Relaxed crystal structures

Li2PbGeO4 (I-42m), relaxed in HSE06:
{"group": "I-42m", "cell": {"a": 5.249, "c": 7.031}, "sites": [["Li", "4d", 0, 0.5, 0.25], ["Pb", "2a", 0, 0, 0], ["Ge", "2b", 0, 0, 0.5], ["O", "8i", 0.1921, 0.1921, 0.3524]]}

Li2BaGeO4 (I-42m), relaxed in HSE06:
{"group": "I-42m", "cell": {"a": 5.383, "c": 7.163}, "sites": [["Li", "4d", 0, 0.5, 0.25], ["Ba", "2a", 0, 0, 0], ["Ge", "2b", 0, 0, 0.5], ["O", "8i", 0.1863, 0.1863, 0.3531]]}

Na2BaGeO4 (I-42m), relaxed in HSE06:
{"group": "I-42m", "cell": {"a": 5.781, "c": 7.11}, "sites": [["Na", "4d", 0, 0.5, 0.25], ["Ba", "2a", 0, 0, 0], ["Ge", "2b", 0, 0, 0.5], ["O", "8i", 0.1791, 0.1791, 0.3607]]}

Li2CdGeTe4 (I-42m), relaxed in HSE06:
{"group": "I-42m", "cell": {"a": 6.272, "c": 12.646}, "sites": [["Li", "4d", 0, 0.5, 0.25], ["Cd", "2a", 0, 0, 0], ["Ge", "2b", 0, 0, 0.5], ["Te", "8i", 0.2311, 0.2311, 0.3741]]}

Li2BaGeTe4 (I-42m), relaxed in HSE06:
{"group": "I-42m", "cell": {"a": 7.58, "c": 8.971}, "sites": [["Li", "4d", 0, 0.5, 0.25], ["Ba", "2a", 0, 0, 0], ["Ge", "2b", 0, 0, 0.5], ["Te", "8i", 0.1964, 0.1964, 0.3335]]}
